Relaxed surfaces of Sb2SeBr4 (P1)

Miller indices refer to the conventional cell with roughly a = 6.7 Å, b = 8.4 Å, c = 8.9 Å, alpha = 90.0°, beta = 110.6°, gamma = 108.6°. A slab's termination, or an adsorbate's site, needn't be the most stable one. Unless it was free, the lattice is the bulk crystal's, which may come from another functional.

A (101) slab (24 Br, 12 Sb and 6 Se atoms), relaxed in r2SCAN+rVV10 with the first 18 atoms held:
42
Lattice="8.4158 0 0 2.1576 12.7942 0 0 0 27.9871" pbc="T T F"
Sb 4.98 0.357 11.631
Sb 0.741 0.696 11.599
Br 9.104 11.429 12.099
Br 5.212 11.423 12.168
Br 7.256 8.162 12.532
Br 3.058 8.252 12.587
Br 4.932 4.919 13.168
Br 9.148 5.051 13.358
Se 0.641 1.06 14.133
Se 4.827 1.062 14.091
Sb 6.377 3.132 14.37
Sb 2.158 3.182 14.419
Br 2.676 10.5 15.422
Br 7.24 10.456 15.4
Sb 9.206 8.636 15.729
Sb 5.029 8.297 15.761
Br 6.995 6.575 16.229
Br 3.103 6.569 16.298
Br 4.801 7.527 7.009
Br 9.406 7.485 6.964
Sb 2.936 5.717 7.42
Sb 7.167 5.324 7.488
Br 0.677 3.556 7.796
Br 5.275 3.55 7.875
Br 7.104 9.823 9.015
Br 2.894 9.96 9.219
Se 2.818 5.989 9.938
Se 7.006 5.962 9.941
Sb 8.507 8.069 10.296
Sb 4.296 8.129 10.352
Br 2.631 2.505 11.105
Br 7.2 2.465 11.1
Br 5.186 3.311 16.618
Br 1.015 3.409 16.687
Br 2.813 0.036 17.264
Br 7.022 0.168 17.576
Se 4.869 8.966 18.222
Se 9.093 8.934 18.254
Sb 6.375 11.078 18.544
Sb 2.156 11.075 18.658
Br 5.146 11.385 20.763
Br 9.397 11.212 20.913

A (100) slab (16 Br, 8 Sb and 4 Se atoms), relaxed in r2SCAN+rVV10 with the first 10 atoms held:
28
Lattice="8.4158 0 0 0.0486 8.9504 0 0 0 24.6097" pbc="T T F"
Se 4.827 4.632 10.314
Se 0.641 4.65 10.352
Br 5.147 7.811 11.559
Br 0.949 7.916 11.566
Br 5.082 2.219 13.045
Br 0.518 2.269 13.044
Br 2.824 5.228 13.619
Br 7.039 5.432 13.727
Sb 7.048 0.757 14.176
Sb 2.871 0.471 14.361
Br 7.227 4.488 7.042
Br 2.637 4.563 7.062
Br 4.958 7.615 7.693
Br 0.749 7.801 7.8
Sb 0.771 3.145 8.299
Sb 4.997 2.832 8.516
Sb 6.363 6.615 9.625
Br 6.958 1.54 9.715
Sb 2.147 6.679 9.653
Br 3.072 1.571 9.791
Sb 4.227 4.22 15.57
Sb 8.428 4.297 15.595
Br 0.999 8.116 15.594
Br 4.879 8.104 15.561
Se 2.707 2.211 16.232
Se 6.945 2.226 16.267
Br 2.995 5.405 17.479
Br 7.22 5.537 17.482

A (10-1) slab (16 Br, 8 Sb and 4 Se atoms), relaxed in r2SCAN+rVV10 with the first 9 atoms held:
28
Lattice="8.4158 0 0 -2.0603 8.818 0 0 0 25.8718" pbc="T T F"
Sb 2.871 7.481 10.933
Se 4.778 1.214 11.133
Se 0.592 1.253 11.15
Br 4.837 7.316 12.71
Br 0.946 7.379 12.739
Br 6.99 4.093 13.132
Br 2.775 3.869 13.19
Br 0.47 1.286 14.743
Br 5.034 1.25 14.777
Br 4.901 1.693 7.201
Br 0.676 2.058 7.164
Br 5.089 7.909 8.722
Br 0.495 7.958 8.692
Sb 6.331 2.185 9.279
Sb 2.104 2.298 9.279
Br 5.145 4.438 9.817
Br 0.954 4.521 9.964
Sb -1.368 7.588 10.536
Sb -0.007 4.422 15.255
Sb 4.205 4.358 15.295
Br -1.196 6.638 15.914
Br 3.006 6.561 15.985
Sb 6.989 0.915 16.578
Sb 2.813 0.819 16.901
Se 2.673 3.366 17.154
Se 6.915 3.4 17.166
Br 0.932 0.618 18.715
Br 4.758 0.593 18.686

A (10-2) slab (24 Br, 12 Sb and 6 Se atoms), relaxed in r2SCAN+rVV10 with the first 24 atoms held:
42
Lattice="8.4158 0 0 -4.1692 12.5155 0 0 0 29.2542" pbc="T T F"
Br -1.425 8.284 11.362
Br 2.775 8.115 11.52
Sb 0.693 2.384 11.7
Sb 4.931 2.463 12.031
Br -1.209 11.843 12.524
Br 2.989 11.801 12.621
Sb 0 9.598 13.062
Sb 4.22 9.556 13.119
Br 3.006 3.239 13.666
Br 6.897 3.169 13.67
Br 0.47 6.591 14.12
Br 5.034 6.575 14.167
Se -1.517 9.615 15.203
Se 2.669 9.573 15.208
Br 0.635 0.542 15.584
Br 4.835 0.373 15.742
Sb -1.416 7.157 15.922
Sb 2.822 7.237 16.253
Br 0.851 4.101 16.746
Br 5.049 4.059 16.843
Sb 6.28 1.815 17.341
Sb 2.06 1.856 17.284
Br 4.788 7.943 17.892
Br 0.897 8.013 17.888
Br 0.644 3.572 7.148
Br 4.879 3.276 7.334
Br 5.054 6.963 8.254
Br 0.897 7.128 8.338
Sb 2.054 4.905 8.82
Sb 6.278 4.793 8.853
Br 2.554 1.78 9.918
Br 7.141 1.742 9.974
Se 0.571 4.831 10.999
Se 4.763 4.786 10.993
Br -1.635 11.267 18.384
Br 2.972 11.281 18.413
Se 4.757 1.831 19.471
Se 0.577 1.862 19.468
Sb -3.502 11.926 20.128
Sb 0.739 12.004 20.455
Br 3.021 0.116 22.171
Br 6.813 0.088 22.177

A (102) slab (32 Br, 16 Sb and 8 Se atoms), relaxed in r2SCAN+rVV10 with the first 28 atoms held:
56
Lattice="8.4158 0 0 -4.1492 18.1248 0 0 0 28.6714" pbc="T T F"
Se 6.936 4.879 12.611
Br -1.374 8.845 12.592
Se 2.75 4.868 12.652
Br 0.949 12.147 12.711
Br 2.841 8.93 12.806
Br 5.167 12.222 12.785
Br 2.797 15.427 13.034
Sb 0.831 17.21 12.971
Sb -3.408 17.548 13.017
Br 2.627 1.308 13.143
Br 7.191 1.27 13.111
Br -1.095 15.406 13.1
Sb 0.07 6.831 13.354
Sb 4.267 6.869 13.414
Br 4.932 3.178 15.507
Se 0.678 17.337 15.527
Br -1.16 6.48 15.627
Se -3.509 17.325 15.567
Br 0.732 3.263 15.722
Br 3.058 6.555 15.701
Br 0.688 9.76 15.949
Sb -1.278 11.543 15.886
Sb 2.899 11.881 15.932
Br 5.212 9.739 16.016
Br 0.933 13.727 16.026
Br 4.785 13.765 16.058
Sb 2.158 1.202 16.329
Sb 6.377 1.164 16.27
Br 2.798 8.751 7.042
Br -1.016 8.727 7.117
Br 3.113 12.768 7.132
Sb 0.875 10.547 7.151
Sb 5.061 10.948 7.173
Br -1.491 12.802 7.186
Se 0.714 10.602 9.684
Se 4.943 10.635 9.685
Br 0.805 14.568 9.663
Br 5.011 14.659 9.892
Br 0.604 2.902 10.044
Br 0.915 6.9 10.025
Br 4.726 6.947 10.047
Br 5.202 2.889 10.122
Sb 7.099 4.721 10.085
Sb 2.866 5.065 10.127
Sb 2.208 12.578 10.521
Sb -2.002 12.628 10.591
Se -1.443 11.633 18.432
Br -1.335 15.612 18.392
Br 5.181 0.933 18.513
Se 2.786 11.593 18.456
Br 1.008 0.888 18.583
Br 2.856 15.674 18.715
Sb 0.06 13.618 19.24
Sb 4.253 13.598 19.34
Br -1.183 13.396 21.462
Br 3.075 13.205 21.563

A (001) slab (16 Br, 8 Sb and 4 Se atoms), relaxed in r2SCAN+rVV10 with the first 12 atoms held:
28
Lattice="6.7129 0 0 -2.6439 7.9897 0 0 0 29.1756" pbc="T T F"
Sb 0.823 6.99 11.784
Sb 2.143 2.982 11.854
Br -0.754 4.946 12.027
Br 0.587 0.965 12.257
Br 2.493 6.246 13.644
Br 3.78 2.25 13.744
Br -0.716 7.131 15.431
Br 0.553 3.452 15.481
Sb 5.081 4.757 16.191
Sb 6.148 0.645 16.387
Br 2.604 6.266 17.315
Br 4.019 1.927 17.36
Br 5.131 0.106 6.973
Br 3.746 4.497 7.066
Sb 1.586 5.784 7.899
Sb 2.656 1.683 8.084
Br 0.474 2.919 8.909
Br -0.927 7.293 8.884
Se 3.975 2.006 10.222
Se 2.647 5.979 10.195
Se 0.788 0.969 18.516
Se -0.568 4.923 18.499
Sb 4.356 5.921 20.138
Sb 5.724 1.912 20.227
Br 2.747 3.917 20.284
Br 1.499 7.902 20.568
Br 0.636 1.18 22.042
Br -0.812 5.111 22.003

A (11-1) slab (24 Br, 12 Sb and 6 Se atoms), relaxed in r2SCAN+rVV10 with the first 20 atoms held:
42
Lattice="9.0555 0 0 4.5073 11.4485 0 0 0 28.2752" pbc="T T F"
Br 5.051 9.088 11.429
Sb 1.724 0.913 11.841
Sb 7.682 3.471 11.845
Br 4.169 1.799 12.004
Br 7.938 6.457 12.482
Se 10.141 3.355 12.556
Br 4.31 5.516 13.556
Br 11.042 8.552 13.621
Sb 5.209 8.888 14.01
Br 7.64 9.815 14.189
Sb 6.631 0.144 14.275
Se 4.603 11.33 14.672
Br 6.971 2.707 14.821
Br 10.201 5.331 15.56
Br 3.137 2.105 15.719
Sb 4.317 5.379 16.131
Sb 10.275 7.937 16.134
Br 6.762 6.265 16.293
Se 3.678 7.821 16.846
Br 10.531 10.923 16.772
Br 2.415 4.748 7.098
Br 1.69 1.062 9.301
Br 8.351 4.028 9.355
Sb 2.553 4.554 9.613
Br 5.02 5.264 9.889
Sb 8.573 7.306 10.043
Se 11.071 7.041 10.195
Br 8.861 9.76 10.635
Br 7.576 0.824 11.339
Br 9.095 1.371 17.886
Br 6.947 9.912 17.888
Sb 3.355 1.892 18.261
Sb 9.218 4.537 18.494
Br 5.739 2.836 18.552
Se 2.661 4.284 19.008
Br 9.438 7.034 19.19
Br 12.803 9.652 19.911
Sb 8.352 0.777 20.293
Sb 6.898 9.773 20.415
Br 9.32 10.561 20.723
Br 8.516 3.838 20.957
Se 1.703 0.714 21.18

A (-111) slab (16 Br, 8 Sb and 4 Se atoms), relaxed in r2SCAN+rVV10 with the first 15 atoms held:
28
Lattice="8.9661 0 0 0.6846 9.0296 0 0 0 28.4181" pbc="T T F"
Br 3.139 4.824 11.443
Br 6.535 3.827 12.633
Br 8.265 0.522 13.019
Se 2.946 1.792 13.032
Sb 9.038 3.644 13.225
Br 5.518 7.543 13.233
Sb 2.987 8.344 13.173
Br 9.129 6.089 14.122
Br 3.554 4.796 15.461
Br 5.569 1.57 15.564
Sb 8.089 0.609 15.681
Se 8.988 3.007 15.771
Br 2.815 8.697 15.785
Sb 6.091 4.763 15.996
Br 6.186 7.193 16.935
Br 3.719 1.46 7.127
Br 5.977 7.085 7.526
Sb 6.145 1.149 7.807
Br 6.395 3.571 8.567
Br 0.675 2.398 9.848
Br 3.244 8.165 9.939
Sb 5.659 7.182 10.116
Se 6.051 0.473 10.303
Sb 3.151 2.404 10.544
Se 5.946 4.198 18.536
Br 8.032 0.881 18.64
Sb 5.516 1.726 18.813
Br 5.62 1.944 21.322

A (1-10) slab (16 Br, 8 Sb and 4 Se atoms), relaxed in r2SCAN+rVV10 with the first 9 atoms held:
28
Lattice="8.9505 0 0 2.366 8.6483 0 0 0 25.5589" pbc="T T F"
Br 4.567 4.721 10.912
Se 4.608 1.166 11.985
Br 7.876 0.125 12.674
Br 1.505 3.163 12.914
Br 7.563 5.991 12.885
Sb 6.54 3.64 13.276
Sb 2.807 5.431 13.377
Br 4.592 8.056 14.027
Se 4.567 4.282 14.845
Br 8.491 7.164 6.195
Br 4.722 5.59 6.897
Sb 5.593 7.906 7.628
Sb 8.12 5.277 7.954
Br 4.691 2.019 8.305
Br 10.375 5.549 9.103
Br 3.741 8.579 9.32
Se 6.931 6.878 9.586
Br 7.92 2.916 10.135
Sb 6.636 0.605 10.465
Sb 3.097 2.589 10.48
Br 7.794 3.143 15.441
Br 10.446 5.883 15.521
Br 5.546 0.318 16.087
Sb 1.014 0.034 16.294
Sb 6.838 6.681 16.406
Br 2.219 2.206 16.695
Se 4.762 7.244 17.86
Br 8.13 5.972 18.458

A (011) slab (16 Br, 8 Sb and 4 Se atoms), relaxed in r2SCAN+rVV10 with the first 14 atoms held:
28
Lattice="6.7129 0 0 0.5717 12.2389 0 0 0 28.4268" pbc="T T F"
Sb 4.039 5.859 12.231
Br 3.769 0.752 12.553
Br 1.094 10.596 12.903
Br 5.708 4.052 13.095
Se 4.549 9.091 13.137
Br 1.158 6.984 13.91
Sb 1.584 1.231 13.959
Br 2.499 3.492 15.009
Sb 2.714 8.74 14.979
Br 5.819 1.58 15.808
Se 3.207 12.028 15.8
Br 4.352 6.922 15.874
Br 6.531 10.068 16.437
Sb 6.72 3.951 16.73
Br 6.997 7.249 7.134
Sb 4.893 7.528 8.527
Br 5.64 9.875 9.507
Se 5.822 6.04 10.328
Br 2.247 8.017 10.382
Br 2.469 4.228 11.047
Sb 3.21 10.276 11.321
Sb 1.422 11.671 17.652
Br 4.687 4.284 18.335
Se 1.393 2.803 18.554
Br 2.953 9.833 18.558
Br 4.745 0.644 19.409
Sb 6.288 2.421 20.369
Br 1.184 0.75 21.428

A (010) slab (16 Br, 8 Sb and 4 Se atoms), relaxed in r2SCAN+rVV10 with the first 11 atoms held:
28
Lattice="6.7129 0 0 3.2156 8.3529 0 0 0 29.2352" pbc="T T F"
Br 1.158 0.699 12.212
Sb 3.222 4.914 12.395
Se 4.549 2.804 12.988
Br 7.568 7.731 13.668
Br 7.806 4.103 13.786
Sb 2.714 1.343 14.165
Br 4.34 6.153 15.071
Br 6.531 1.41 16.135
Sb 8.869 5.606 16.452
Se 3.207 3.315 16.92
Br 6.28 8.315 17.622
Br 7.032 5.257 7.184
Br 2.481 0.429 8.111
Sb 4.928 4.674 8.441
Se 5.82 2.324 8.706
Br 8.943 7.365 9.774
Sb 4.057 0.96 10.029
Br 2.262 3.763 10.242
Br 5.675 5.635 10.812
Sb 1.402 1.874 18.089
Br 6.283 4.709 18.199
Br 3.007 6.656 18.78
Br 5.197 1.688 20.293
Sb 7.177 5.916 20.311
Se 1.851 3.872 21.036
Br 5.141 5.181 21.816
Br 1.58 0.459 21.99
Sb 6.714 2.476 22.175
